Relaxed structures: Pca21 Bi2MoO6(100) on P63mc ZnO(11-20)

1 cell of Bi2MoO6(100) on 3 of ZnO(11-20), with [001] along [1-100]; the film is strained by +2.3% and −3.6% in the plane and +1.7% along its normal. The learned potential PET-MAD placed the film on the substrate, for up to three pairs of terminations. DFT then relaxed up to 6 Å on each side of the interface, with the rest of the substrate held and the rest of the film rigid, and the same atoms of each slab alone.

The interface (28 Bi, 14 Mo, 168 O and 84 Zn atoms), relaxed in r2SCAN+rVV10:
294
Lattice="0 5.5981 0 -15.6056 0 0 0 0 56" pbc="T T F"
O -12.363 0.98 7.37
O -7.161 0.98 7.37
O -1.959 0.98 7.37
O -14.964 4.628 7.372
O -9.762 4.628 7.372
O -4.56 4.628 7.372
Zn -10.541 0.711 7.615
Zn -5.339 0.711 7.615
Zn -0.137 0.711 7.615
Zn -13.14 4.895 7.618
Zn -7.938 4.895 7.618
Zn -2.737 4.895 7.618
Zn -13.005 1.911 8.941
Zn -7.803 1.911 8.941
Zn -2.601 1.911 8.941
Zn -10.404 3.692 8.939
Zn -5.202 3.692 8.939
Zn 0 3.692 8.939
O -14.975 1.843 8.992
O -9.773 1.843 8.992
O -4.571 1.843 8.992
O -12.373 3.761 8.99
O -7.171 3.761 8.99
O -1.97 3.761 8.99
O -12.387 0.95 10.588
Zn -10.413 0.916 10.622
O -7.186 0.95 10.588
Zn -5.211 0.916 10.622
O -1.984 0.95 10.588
Zn -0.009 0.916 10.622
O -14.988 4.651 10.589
Zn -13.013 4.683 10.623
O -9.786 4.651 10.589
Zn -7.811 4.683 10.623
O -4.584 4.651 10.589
Zn -2.61 4.683 10.623
O -14.978 1.866 12.211
Zn -13.003 1.866 12.211
O -9.776 1.866 12.211
Zn -7.801 1.866 12.211
O -4.574 1.866 12.211
Zn -2.599 1.866 12.211
Zn -15.604 3.732 12.211
O -12.377 3.732 12.211
Zn -10.402 3.732 12.211
O -7.175 3.732 12.211
Zn -5.2 3.732 12.211
O -1.974 3.732 12.211
Zn -15.604 0.933 13.827
O -12.377 0.933 13.827
Zn -10.402 0.933 13.827
O -7.175 0.933 13.827
Zn -5.2 0.933 13.827
O -1.974 0.933 13.827
O -14.978 4.665 13.827
Zn -13.003 4.665 13.827
O -9.776 4.665 13.827
Zn -7.801 4.665 13.827
O -4.574 4.665 13.827
Zn -2.599 4.665 13.827
O -14.978 1.866 15.443
Zn -13.003 1.866 15.443
O -9.776 1.866 15.443
Zn -7.801 1.866 15.443
O -4.574 1.866 15.443
Zn -2.599 1.866 15.443
Zn -15.604 3.732 15.443
O -12.377 3.732 15.443
Zn -10.402 3.732 15.443
O -7.175 3.732 15.443
Zn -5.2 3.732 15.443
O -1.974 3.732 15.443
Zn -15.604 0.933 17.059
O -12.377 0.933 17.059
Zn -10.402 0.933 17.059
O -7.175 0.933 17.059
Zn -5.2 0.933 17.059
O -1.974 0.933 17.059
O -14.978 4.665 17.059
Zn -13.003 4.665 17.059
O -9.776 4.665 17.059
Zn -7.801 4.665 17.059
O -4.574 4.665 17.059
Zn -2.599 4.665 17.059
O -14.978 1.866 18.675
Zn -13.003 1.866 18.675
O -9.776 1.866 18.675
Zn -7.801 1.866 18.675
O -4.574 1.866 18.675
Zn -2.599 1.866 18.675
Zn -15.604 3.732 18.675
O -12.377 3.732 18.675
Zn -10.402 3.732 18.675
O -7.175 3.732 18.675
Zn -5.2 3.732 18.675
O -1.974 3.732 18.675
Zn -15.604 0.933 20.291
O -12.377 0.933 20.291
Zn -10.402 0.933 20.291
O -7.175 0.933 20.291
Zn -5.2 0.933 20.291
O -1.974 0.933 20.291
O -14.978 4.665 20.291
Zn -13.003 4.665 20.291
O -9.776 4.665 20.291
Zn -7.801 4.665 20.291
O -4.574 4.665 20.291
Zn -2.599 4.665 20.291
O -14.978 1.866 21.907
Zn -13.003 1.866 21.907
O -9.776 1.866 21.907
Zn -7.801 1.866 21.907
O -4.574 1.866 21.907
Zn -2.599 1.866 21.907
Zn -15.604 3.732 21.907
O -12.377 3.732 21.907
Zn -10.402 3.732 21.907
O -7.175 3.732 21.907
Zn -5.2 3.732 21.907
O -1.974 3.732 21.907
O -12.356 0.945 23.502
Zn -10.377 0.948 23.536
O -7.175 0.914 23.512
Zn -5.204 0.921 23.517
O -1.976 0.913 23.514
Zn -0.004 0.948 23.531
Zn -7.79 4.642 23.549
Zn -2.604 4.647 23.528
O -14.971 4.688 23.497
Zn -13 4.691 23.496
O -9.764 4.683 23.503
O -4.576 4.653 23.522
Zn -13.012 1.933 25.045
Zn -2.619 1.826 25.125
O -14.983 1.898 25.143
O -9.76 1.905 25.138
Zn -5.226 3.693 25.103
O -1.977 3.683 25.129
O -12.362 3.78 25.116
Zn -10.384 3.765 25.115
Zn -0.008 3.758 25.097
Zn -7.785 1.817 25.151
O -4.586 1.831 25.152
O -7.192 3.693 25.171
O -7.155 0.812 26.716
O -2 0.825 26.713
O -12.324 1.017 26.654
O -4.571 4.611 26.712
O -14.971 4.77 26.653
Zn -13.012 4.793 26.677
O -9.753 4.757 26.699
Zn -5.198 0.871 26.771
Zn -10.346 1.027 26.801
Zn -0.044 1.007 26.799
Zn -2.608 4.556 26.777
Zn -7.79 4.554 26.874
Zn -13.108 2.086 28.003
Zn -5.196 3.608 28.243
Zn -10.413 3.834 28.229
Zn -0.048 3.884 28.241
Zn -2.61 1.681 28.309
O -15.018 2.064 28.336
O -2.044 3.517 28.34
O -12.415 3.897 28.282
Zn -7.764 1.63 28.381
O -4.607 1.795 28.395
O -9.781 2.029 28.385
O -7.152 3.472 28.401
O -8.389 0.08 29.439
O -0.643 5.349 29.403
O -4.8 4.981 29.664
O -12.53 1.923 29.902
O -10.75 4.476 30.127
O -2.855 1.466 30.269
Mo -4.63 0.963 30.48
O -6.272 1.656 30.526
Mo -12.342 3.628 30.492
Bi -15.072 1.087 30.613
Bi -9.916 1.057 30.571
Bi -2.064 4.209 30.563
O -13.931 4.375 30.634
Bi -7.324 4.193 30.657
O -0.67 2.83 31.566
O -8.695 2.784 31.72
O -4.435 3.12 31.814
O -11.962 3.01 32.119
O -0.777 5.526 32.064
O -8.642 5.56 32.078
O -12.076 0.095 32.194
O -4.44 0.327 32.154
O -14.139 1.722 32.932
O -6.405 4.547 33.126
Bi -15.093 3.846 33.165
Bi -7.304 1.114 33.313
Mo -4.658 3.996 33.308
Mo -12.402 1.275 33.432
Bi -9.758 3.89 33.412
Bi -2.006 1.04 33.501
O -2.896 4.493 33.681
O -10.632 1.724 33.806
O -4.887 2.678 34.469
O -0.671 2.756 34.609
O -12.773 3.126 34.614
O -8.404 2.776 34.722
O -8.403 0.01 34.782
O -0.683 5.534 34.82
O -12.708 0.365 34.934
O -4.874 5.473 35.075
O -2.888 1.671 35.769
O -10.679 4.561 35.795
Bi -9.733 1.189 36.035
Bi -1.928 3.938 36.019
Mo -12.408 4.007 36.093
Mo -4.615 1.217 36.188
Bi -7.287 3.971 36.24
Bi -15.094 1.124 36.256
O -6.346 1.781 36.441
O -14.12 4.496 36.532
O -12.074 2.698 37.23
O -4.327 3.202 37.317
O -0.755 2.734 37.483
O -8.555 5.598 37.489
O -8.558 2.797 37.569
O -0.76 5.531 37.574
O -4.332 0.403 37.743
O -12.077 5.496 37.834
O -14.124 1.692 38.53
O -6.346 4.577 38.62
Bi -7.285 1.172 38.82
Bi -15.091 3.92 38.805
Mo -4.614 4.016 38.87
Bi -1.935 1.133 39.044
Mo -12.409 1.208 38.967
Bi -9.736 3.987 39.025
O -10.68 1.762 39.263
O -2.888 4.476 39.289
O -4.871 2.674 39.983
O -12.71 3.162 40.127
O -0.654 2.72 40.266
O -8.461 5.59 40.269
O -8.461 2.79 40.357
O -0.654 5.519 40.36
O -12.708 0.365 40.5
O -4.874 5.473 40.641
O -2.888 1.671 41.334
O -10.679 4.561 41.361
Bi -9.733 1.189 41.6
Bi -1.928 3.938 41.584
Mo -12.408 4.007 41.659
Bi -15.094 1.124 41.822
Mo -4.615 1.217 41.754
Bi -7.287 3.971 41.805
O -6.346 1.781 42.006
O -14.12 4.496 42.097
O -12.074 2.698 42.795
O -4.327 3.202 42.883
O -0.755 2.734 43.048
O -8.555 5.598 43.055
O -8.555 2.814 43.15
O -0.777 5.505 43.17
O -4.298 0.393 43.297
O -12.041 5.541 43.279
O -6.401 4.559 44.031
O -14.126 1.621 44.115
Bi -15.068 3.89 44.327
Bi -7.239 1.078 44.439
Mo -4.669 4.022 44.429
Mo -12.353 1.222 44.452
Bi -9.637 4.011 44.573
Bi -1.95 0.943 44.7
O -10.648 1.845 44.781
O -2.996 4.505 45.062
O -5.034 2.688 45.467
O -0.603 2.664 45.802
O -12.821 3.135 45.751
O -12.492 0.284 45.931
O -8.52 5.586 45.884
O -8.435 2.776 45.988
O -5.296 0.002 46.054
O -0.574 5.473 46.071
Bi -9.952 1.147 47.016
O -3.022 1.726 46.977
Bi -14.797 1.21 47.106
Mo -4.668 1.029 47.359
Bi -1.705 3.484 47.424
Mo -12.429 3.855 47.365
O -10.705 4.448 47.438
Bi -7.646 3.45 47.845
O -5.869 2.214 47.989
O -13.806 4.795 47.997
O -12.403 2.429 48.337
O -0.523 2.121 48.459
O -8.647 1.821 48.553
O -4.376 5.536 48.628

The strained slab of Pca21 Bi2MoO6(100) alone (28 Bi, 14 Mo and 84 O atoms), relaxed in r2SCAN+rVV10:
126
Lattice="0 5.5981 0 -15.6056 0 0 0 0 33.6" pbc="T T F"
O -12.653 2.717 7.098
O -8.344 4.58 7.16
O -0.869 4.881 7.267
O -4.59 5.218 7.38
O -11.113 4.974 7.715
O -3.152 1.96 7.762
Bi -9.336 0.615 7.852
O -6.299 1.657 8.197
Bi -15.315 0.673 8.277
Mo -4.581 1.051 8.338
Mo -12.34 3.82 8.351
Bi -2.205 3.992 8.618
Bi -7.048 3.905 8.699
O -13.98 4.545 8.722
O -0.833 2.656 9.661
O -11.736 2.786 9.666
O -8.573 5.551 9.723
O -8.495 2.745 9.803
O -4.551 3.094 9.755
O -0.796 5.455 9.915
O -4.264 0.349 9.972
O -11.952 5.465 10.225
O -14.018 1.677 10.625
Bi -15.065 3.72 11.018
O -6.377 4.602 10.98
Bi -7.368 1.179 11.142
Mo -12.347 1.195 11.265
Bi -9.756 3.862 11.265
Mo -4.66 3.999 11.254
Bi -1.944 1.073 11.39
O -2.88 4.404 11.548
O -10.633 1.759 11.693
O -4.931 2.688 12.4
O -12.767 3.134 12.445
O -0.64 2.676 12.533
O -8.415 2.758 12.633
O -8.467 5.596 12.558
O -0.657 5.487 12.681
O -12.709 0.352 12.797
O -4.875 5.46 12.938
O -2.889 1.658 13.631
O -10.679 4.548 13.658
Bi -9.734 1.176 13.897
Bi -1.928 3.924 13.881
Mo -12.408 3.994 13.956
Bi -15.095 1.111 14.119
Mo -4.615 1.204 14.05
Bi -7.287 3.958 14.102
O -6.347 1.768 14.303
O -14.12 4.482 14.394
O -12.075 2.685 15.092
O -4.327 3.188 15.18
O -0.755 2.721 15.345
O -8.558 2.784 15.432
O -0.76 5.517 15.437
O -8.556 5.584 15.352
O -4.333 0.39 15.606
O -12.077 5.483 15.696
O -14.125 1.679 16.392
O -6.347 4.564 16.482
Bi -7.286 1.158 16.682
Bi -15.092 3.907 16.667
Mo -4.614 4.003 16.733
Mo -12.41 1.195 16.83
Bi -1.935 1.119 16.906
Bi -9.736 3.973 16.888
O -10.681 1.749 17.126
O -2.889 4.463 17.152
O -4.872 2.661 17.846
O -12.71 3.149 17.99
O -0.654 2.706 18.128
O -8.462 5.576 18.131
O -8.462 2.777 18.22
O -0.655 5.506 18.223
O -12.709 0.352 18.362
O -4.875 5.46 18.503
O -2.889 1.658 19.197
O -10.679 4.548 19.224
Bi -1.928 3.924 19.446
Bi -9.734 1.176 19.463
Mo -12.408 3.994 19.521
Mo -4.615 1.204 19.616
Bi -15.095 1.111 19.684
Bi -7.287 3.958 19.668
O -6.347 1.768 19.869
O -14.12 4.482 19.96
O -12.075 2.685 20.658
O -4.327 3.188 20.745
O -0.755 2.721 20.911
O -8.556 5.584 20.917
O -8.555 2.801 21.013
O -0.777 5.492 21.032
O -12.042 5.528 21.142
O -4.298 0.379 21.159
O -6.402 4.546 21.893
O -14.126 1.607 21.978
Bi -15.068 3.876 22.19
Bi -7.239 1.065 22.301
Mo -12.354 1.209 22.314
Mo -4.67 4.009 22.292
Bi -9.638 3.998 22.435
Bi -1.951 0.93 22.562
O -10.649 1.832 22.643
O -2.997 4.492 22.925
O -5.034 2.674 23.329
O -12.821 3.122 23.614
O -0.604 2.651 23.664
O -8.521 5.572 23.746
O -12.492 0.271 23.794
O -8.436 2.762 23.851
O -0.575 5.459 23.933
O -5.296 5.587 23.917
O -3.022 1.713 24.84
Bi -9.952 1.134 24.879
Bi -14.797 1.196 24.968
Mo -4.669 1.016 25.222
Mo -12.429 3.842 25.227
Bi -1.706 3.471 25.287
O -10.706 4.434 25.301
Bi -7.646 3.437 25.707
O -5.87 2.201 25.851
O -13.807 4.781 25.859
O -12.404 2.416 26.2
O -0.523 2.108 26.321
O -8.647 1.808 26.415
O -4.377 5.523 26.491

The interface (28 Bi, 14 Mo, 168 O and 84 Zn atoms), relaxed in r2SCAN+rVV10:
294
Lattice="0 5.5981 0 -15.6056 0 0 0 0 56" pbc="T T F"
O -12.363 0.98 7.334
O -7.161 0.98 7.334
O -1.959 0.98 7.334
O -14.964 4.628 7.337
O -9.762 4.628 7.337
O -4.56 4.628 7.337
Zn -10.541 0.711 7.58
Zn -5.339 0.711 7.58
Zn -0.137 0.711 7.58
Zn -13.14 4.895 7.582
Zn -7.938 4.895 7.582
Zn -2.737 4.895 7.582
Zn -13.005 1.911 8.905
Zn -7.803 1.911 8.905
Zn -2.601 1.911 8.905
Zn -10.404 3.692 8.903
Zn -5.202 3.692 8.903
Zn 0 3.692 8.903
O -14.975 1.843 8.956
O -9.773 1.843 8.956
O -4.571 1.843 8.956
O -12.373 3.761 8.955
O -7.171 3.761 8.955
O -1.97 3.761 8.955
O -12.387 0.95 10.552
Zn -10.413 0.916 10.586
O -7.186 0.95 10.552
Zn -5.211 0.916 10.586
O -1.984 0.95 10.552
Zn -0.009 0.916 10.586
O -14.988 4.651 10.553
Zn -13.013 4.683 10.588
O -9.786 4.651 10.553
Zn -7.811 4.683 10.588
O -4.584 4.651 10.553
Zn -2.61 4.683 10.588
O -14.978 1.866 12.175
Zn -13.003 1.866 12.175
O -9.776 1.866 12.175
Zn -7.801 1.866 12.175
O -4.574 1.866 12.175
Zn -2.599 1.866 12.175
Zn -15.604 3.732 12.175
O -12.377 3.732 12.175
Zn -10.402 3.732 12.175
O -7.175 3.732 12.175
Zn -5.2 3.732 12.175
O -1.974 3.732 12.175
Zn -15.604 0.933 13.791
O -12.377 0.933 13.791
Zn -10.402 0.933 13.791
O -7.175 0.933 13.791
Zn -5.2 0.933 13.791
O -1.974 0.933 13.791
O -14.978 4.665 13.791
Zn -13.003 4.665 13.791
O -9.776 4.665 13.791
Zn -7.801 4.665 13.791
O -4.574 4.665 13.791
Zn -2.599 4.665 13.791
O -14.978 1.866 15.407
Zn -13.003 1.866 15.407
O -9.776 1.866 15.407
Zn -7.801 1.866 15.407
O -4.574 1.866 15.407
Zn -2.599 1.866 15.407
Zn -15.604 3.732 15.407
O -12.377 3.732 15.407
Zn -10.402 3.732 15.407
O -7.175 3.732 15.407
Zn -5.2 3.732 15.407
O -1.974 3.732 15.407
Zn -15.604 0.933 17.023
O -12.377 0.933 17.023
Zn -10.402 0.933 17.023
O -7.175 0.933 17.023
Zn -5.2 0.933 17.023
O -1.974 0.933 17.023
O -14.978 4.665 17.023
Zn -13.003 4.665 17.023
O -9.776 4.665 17.023
Zn -7.801 4.665 17.023
O -4.574 4.665 17.023
Zn -2.599 4.665 17.023
O -14.978 1.866 18.639
Zn -13.003 1.866 18.639
O -9.776 1.866 18.639
Zn -7.801 1.866 18.639
O -4.574 1.866 18.639
Zn -2.599 1.866 18.639
Zn -15.604 3.732 18.639
O -12.377 3.732 18.639
Zn -10.402 3.732 18.639
O -7.175 3.732 18.639
Zn -5.2 3.732 18.639
O -1.974 3.732 18.639
Zn -15.604 0.933 20.255
O -12.377 0.933 20.255
Zn -10.402 0.933 20.255
O -7.175 0.933 20.255
Zn -5.2 0.933 20.255
O -1.974 0.933 20.255
O -14.978 4.665 20.255
Zn -13.003 4.665 20.255
O -9.776 4.665 20.255
Zn -7.801 4.665 20.255
O -4.574 4.665 20.255
Zn -2.599 4.665 20.255
O -14.978 1.866 21.871
Zn -13.003 1.866 21.871
O -9.776 1.866 21.871
Zn -7.801 1.866 21.871
O -4.574 1.866 21.871
Zn -2.599 1.866 21.871
Zn -15.604 3.732 21.871
O -12.377 3.732 21.871
Zn -10.402 3.732 21.871
O -7.175 3.732 21.871
Zn -5.2 3.732 21.871
O -1.974 3.732 21.871
O -12.371 0.938 23.48
Zn -10.396 0.916 23.47
O -7.161 0.931 23.473
Zn -5.185 0.928 23.49
O -1.978 0.92 23.478
Zn -0.01 0.944 23.49
Zn -2.584 4.646 23.513
O -14.983 4.678 23.478
Zn -13.012 4.678 23.472
O -9.768 4.657 23.474
Zn -7.792 4.67 23.48
O -4.558 4.663 23.478
Zn -13.035 1.905 25.046
Zn -10.418 3.68 25.044
O -9.747 1.838 25.076
Zn -2.606 1.835 25.101
O -14.996 1.886 25.102
Zn -7.768 1.883 25.075
O -4.58 1.851 25.12
O -7.146 3.743 25.083
Zn -5.171 3.725 25.084
O -1.98 3.705 25.145
O -12.39 3.762 25.101
Zn -0.013 3.751 25.086
O -9.757 4.598 26.641
Zn -10.375 0.852 26.66
O -7.125 0.947 26.689
O -2.007 0.866 26.686
O -12.341 0.987 26.651
O -4.514 4.643 26.698
O -14.996 4.741 26.673
Zn -13.032 4.749 26.693
Zn -7.787 4.701 26.685
Zn -5.145 0.907 26.761
Zn -0.049 1.002 26.762
Zn -2.543 4.575 26.838
Zn -12.958 2.007 28.128
Zn -7.81 1.949 28.202
Zn -10.37 3.652 28.2
Zn -5.261 3.67 28.207
O -9.742 1.676 28.284
O -14.89 1.981 28.271
Zn -15.586 3.82 28.267
O -7.185 3.795 28.28
O -12.333 3.912 28.296
Zn -2.602 1.681 28.393
O -4.582 1.86 28.407
O -1.915 3.537 28.462
O -1.504 0.457 29.472
O -4.762 5.028 29.613
O -14.51 4.638 29.775
O -9.582 3.666 29.947
O -6.841 1.651 29.981
O -12.331 2.172 30.038
Mo -5.173 0.98 30.409
Mo -12.951 3.92 30.435
Bi -15.48 1.271 30.558
Bi -2.383 4.35 30.64
Bi -10.195 1.584 30.65
Bi -7.702 4.081 30.752
O -11.627 4.958 30.791
O -3.647 1.752 30.856
O -1.021 2.92 31.76
O -1.065 0.077 32.046
O -5.655 0.243 31.977
O -13.576 0.412 32.019
O -13.495 3.281 32.023
O -8.805 5.576 32.07
O -8.778 2.799 32.175
O -5.519 3.039 32.274
O -11.32 1.958 32.783
O -3.413 4.748 32.937
Bi -2.419 1.262 33.311
Mo -12.988 1.381 33.337
Bi -10.117 4.193 33.358
Bi -7.674 1.285 33.518
Bi -15.563 4.055 33.474
Mo -5.124 4.244 33.471
O -14.671 1.916 33.884
O -6.856 4.701 33.92
O -12.551 0.13 34.511
O -4.75 0.565 34.629
O -9.112 0.175 34.794
O -1.302 0.151 34.789
O -1.322 2.919 34.774
O -9.078 2.997 34.816
O -4.791 3.368 34.991
O -12.625 2.878 35.132
O -14.611 4.674 35.825
O -6.821 1.966 35.852
Bi -15.572 1.342 36.075
Mo -5.092 1.412 36.15
Bi -7.766 4.192 36.091
Mo -12.885 4.22 36.245
Bi -10.213 1.376 36.296
Bi -2.405 4.127 36.313
O -11.153 4.784 36.497
O -3.38 1.9 36.588
O -5.425 0.103 37.286
O -13.173 0.606 37.374
O -1.139 0.139 37.539
O -8.944 3.002 37.546
O -8.942 0.202 37.626
O -1.134 2.935 37.631
O -13.167 3.406 37.8
O -5.423 2.901 37.891
O -3.375 4.695 38.586
O -11.153 1.982 38.676
Bi -2.408 1.325 38.861
Mo -12.886 1.421 38.927
Bi -10.214 4.174 38.876
Mo -5.09 4.211 39.024
Bi -7.764 1.391 39.082
Bi -15.565 4.135 39.1
O -14.611 1.881 39.346
O -6.819 4.765 39.32
O -12.628 0.079 40.04
O -4.79 0.567 40.184
O -1.24 0.124 40.322
O -9.038 2.994 40.325
O -9.038 0.195 40.414
O -1.24 2.924 40.417
O -4.791 3.368 40.556
O -12.625 2.878 40.697
O -6.821 1.966 41.418
O -14.611 4.674 41.391
Bi -15.572 1.342 41.641
Mo -5.092 1.412 41.715
Bi -7.766 4.192 41.657
Mo -12.885 4.22 41.81
Bi -10.213 1.376 41.862
Bi -2.405 4.127 41.878
O -11.153 4.784 42.063
O -3.38 1.9 42.154
O -5.425 0.103 42.852
O -13.173 0.606 42.939
O -1.139 0.139 43.105
O -8.944 3.002 43.111
O -8.94 0.193 43.206
O -1.117 2.953 43.21
O -13.159 3.406 43.358
O -5.441 2.93 43.453
O -11.098 1.888 44.092
O -3.342 4.666 44.076
Bi -2.453 1.28 44.42
Bi -10.31 4.066 44.448
Mo -12.86 1.451 44.476
Mo -5.039 4.209 44.603
Bi -7.883 1.408 44.653
Bi -0.032 4.165 44.684
O -14.572 2.002 45.004
O -6.743 4.825 45.021
O -12.67 0.124 45.572
O -4.546 0.532 45.788
O -9.066 2.963 45.911
O -9.13 0.129 46.026
O -1.262 0.137 45.957
O -1.333 2.891 45.996
O -12.224 2.972 46.041
O -4.65 3.292 46.048
Bi -15.558 1.421 47.1
Bi -7.73 4.199 47.105
O -14.602 4.285 47.139
O -6.835 1.695 47.207
Mo -5.151 1.109 47.373
Mo -12.895 3.861 47.441
Bi -2.492 3.614 47.728
Bi -10.129 0.882 47.81
O -11.823 5.191 48.05
O -3.985 2.124 48.294
O -5.288 5.255 48.285
O -1.243 2.228 48.568
O -9.027 4.967 48.617
O -12.942 2.668 48.664

The strained slab of Pca21 Bi2MoO6(100) alone (28 Bi, 14 Mo and 84 O atoms), relaxed in r2SCAN+rVV10:
126
Lattice="0 5.5981 0 -15.6056 0 0 0 0 33.6" pbc="T T F"
O -5.062 5.454 7.082
O -8.972 2.117 7.157
O -1.13 5.016 7.186
O -12.694 2.423 7.452
O -13.993 4.899 7.456
O -6.18 2.373 7.722
Bi -7.89 3.642 7.942
Bi -15.488 0.788 8.025
Mo -5.094 1.041 8.309
Mo -12.826 3.875 8.361
O -11.135 4.449 8.528
O -3.376 1.444 8.597
Bi -2.424 4.19 8.642
Bi -10.271 1.352 8.664
O -5.736 0.141 9.716
O -13.314 0.486 9.692
O -8.856 2.893 9.745
O -8.92 0.127 9.838
O -1.025 0.065 9.763
O -1.112 2.915 9.788
O -13.44 3.31 9.948
O -5.314 2.891 10.177
O -3.401 4.769 10.726
O -11.249 2.012 10.76
Bi -2.339 1.336 11.072
Bi -10.107 4.172 11.113
Mo -12.96 1.389 11.151
Bi -7.686 1.253 11.31
Bi -15.542 4.06 11.334
Mo -5.114 4.218 11.269
O -14.659 1.844 11.658
O -6.864 4.676 11.67
O -12.57 0.095 12.289
O -4.772 0.552 12.435
O -1.251 0.134 12.549
O -9.064 0.159 12.63
O -1.28 2.898 12.63
O -9.033 2.969 12.554
O -4.785 3.358 12.794
O -12.619 2.868 12.935
O -14.605 4.665 13.629
O -6.814 1.956 13.656
Bi -15.566 1.333 13.879
Bi -7.76 4.182 13.895
Mo -5.086 1.402 13.953
Mo -12.879 4.21 14.048
Bi -10.206 1.366 14.1
Bi -2.399 4.117 14.116
O -11.147 4.775 14.301
O -3.374 1.891 14.392
O -5.419 0.093 15.09
O -13.167 0.597 15.177
O -1.133 0.13 15.343
O -8.938 2.993 15.349
O -8.935 0.193 15.429
O -1.128 2.926 15.435
O -13.161 3.397 15.603
O -5.417 2.891 15.694
O -3.369 4.686 16.39
O -11.147 1.972 16.48
Bi -2.402 1.315 16.665
Mo -12.879 1.411 16.73
Bi -10.208 4.165 16.68
Mo -5.084 4.202 16.827
Bi -7.758 1.382 16.885
Bi -15.559 4.126 16.904
O -14.605 1.871 17.149
O -6.813 4.755 17.123
O -12.622 0.07 17.843
O -4.784 0.557 17.988
O -1.234 0.115 18.126
O -9.032 2.985 18.129
O -9.032 0.186 18.217
O -1.234 2.914 18.22
O -4.785 3.358 18.36
O -12.619 2.868 18.501
O -6.814 1.956 19.221
O -14.605 4.665 19.194
Bi -15.566 1.333 19.444
Mo -5.086 1.402 19.519
Bi -7.76 4.182 19.46
Mo -12.879 4.21 19.613
Bi -10.206 1.366 19.665
Bi -2.399 4.117 19.682
O -11.147 4.775 19.866
O -3.374 1.891 19.957
O -5.419 0.093 20.655
O -13.167 0.597 20.743
O -1.133 0.13 20.908
O -8.938 2.993 20.915
O -8.934 0.184 21.009
O -1.111 2.944 21.013
O -13.153 3.397 21.162
O -5.435 2.92 21.256
O -11.091 1.878 21.895
O -3.336 4.656 21.88
Bi -2.447 1.27 22.224
Mo -12.854 1.441 22.279
Bi -10.304 4.057 22.252
Mo -5.033 4.2 22.406
Bi -7.877 1.398 22.456
Bi -0.026 4.155 22.488
O -14.566 1.992 22.808
O -6.737 4.816 22.824
O -12.664 0.115 23.376
O -4.54 0.523 23.591
O -9.06 2.954 23.714
O -9.124 0.12 23.829
O -1.256 0.128 23.76
O -1.327 2.882 23.799
O -12.218 2.962 23.844
O -4.644 3.283 23.852
Bi -15.552 1.412 24.904
Bi -7.724 4.19 24.908
O -14.596 4.275 24.943
O -6.829 1.686 25.011
Mo -5.144 1.1 25.176
Mo -12.888 3.852 25.244
Bi -2.486 3.604 25.531
Bi -10.123 0.873 25.613
O -11.817 5.181 25.853
O -3.979 2.115 26.098
O -5.282 5.245 26.089
O -1.237 2.218 26.372
O -9.021 4.958 26.42
O -12.935 2.659 26.468
